Relaxed point defects in GePt2 (I4/mmm)

Each is one defect in a periodic cell, named by the atoms that it adds and removes. Nearby atoms may have rearranged, and its site needn't be the most stable one. Unless it was free, the lattice is the bulk crystal's, which may come from another functional.

One interstitial H atom (Ge4HPt8), relaxed in r2SCAN with the lattice free:
13
Lattice="-3.9524 3.9524 0 7.9124 0.0075 -0.1163 -19.686 0.0761 -6.2309" pbc="T T T"
Pt -13.752 0.104 -4.797
Pt -9.768 0.075 -4.815
Pt -15.695 2.047 -4.797
Pt -11.771 2.078 -4.815
H -8.467 3.379 -4.078
Ge -5.853 2.041 -3.26
Ge -9.991 1.856 -3.091
Pt -0.001 1.945 -1.799
Pt -1.996 3.941 -1.799
Pt -3.983 1.947 -1.555
Pt -5.947 3.912 -1.555
Ge -0.07 3.871 -0.162
Ge 0.071 0.06 -0.099
